Relaxed surfaces of InSBr (Pmmn)

Miller indices refer to the conventional cell with roughly a = 3.8 Å, b = 5.4 Å, c = 9.2 Å. A slab's termination, or an adsorbate's site, needn't be the most stable one. Unless it was free, the lattice is the bulk crystal's, which may come from another functional.

A (001) slab (4 Br, 4 In and 4 S atoms), relaxed in r2SCAN+rVV10:
12
Lattice="3.7895 0 0 0 5.3154 0 0 0 27.9937" pbc="T T F"
Br 2.842 1.329 7.143
In 0.947 1.329 9.068
S 0.947 3.987 9.351
S 2.842 1.329 10.832
In 2.842 3.987 11.112
Br 0.947 3.987 13.029
Br 2.842 1.329 14.965
In 0.947 1.329 16.882
S 0.947 3.987 17.161
S 2.842 1.329 18.643
In 2.842 3.987 18.926
Br 0.947 3.987 20.851

A (013) slab (10 Br, 10 In and 10 S atoms), relaxed in r2SCAN+rVV10:
30
Lattice="3.7895 0 0 0 17.7456 0 0 0 27.7754" pbc="T T F"
Br 0.947 1.603 7.351
S 2.842 15.946 7.977
In 2.842 0.597 8.989
In 0.947 15.34 9.548
Br 0.947 6.167 9.577
S 2.842 2.856 10.496
S 0.947 17.633 10.656
Br 2.842 13.975 10.942
In 2.842 5.353 11.321
Br 0.947 10.856 11.688
In 0.947 2.135 12.095
S 2.842 7.617 12.687
S 0.947 4.63 12.954
In 2.842 10.144 13.475
Br 2.842 1.311 13.832
Br 0.947 15.739 13.944
In 0.947 6.906 14.3
S 2.842 12.419 14.821
S 0.947 9.432 15.088
In 2.842 14.915 15.68
Br 2.842 6.194 16.088
In 0.947 11.697 16.455
Br 0.947 3.075 16.834
S 2.842 17.162 17.12
S 0.947 14.194 17.28
In 2.842 1.71 18.228
Br 2.842 10.883 18.198
In 0.947 16.453 18.786
S 0.947 1.104 19.798
Br 2.842 15.447 20.425

A (001) slab (6 Br, 6 In and 6 S atoms), relaxed in r2SCAN+rVV10 with the first 8 atoms held:
18
Lattice="3.7895 0 0 0 5.3154 0 0 0 35.7798" pbc="T T F"
Br 0.947 3.987 13.038
Br 2.842 1.329 14.956
In 0.947 1.329 16.873
S 0.947 3.987 17.144
S 2.842 1.329 18.636
In 2.842 3.987 18.906
Br 0.947 3.987 20.824
Br 2.842 1.329 22.742
Br 2.842 1.329 7.151
In 0.947 1.329 9.076
S 0.947 3.987 9.359
S 2.842 1.329 10.84
In 2.842 3.987 11.12
In 0.947 1.329 24.66
S 0.947 3.987 24.94
S 2.842 1.329 26.421
In 2.842 3.987 26.704
Br 0.947 3.987 28.629
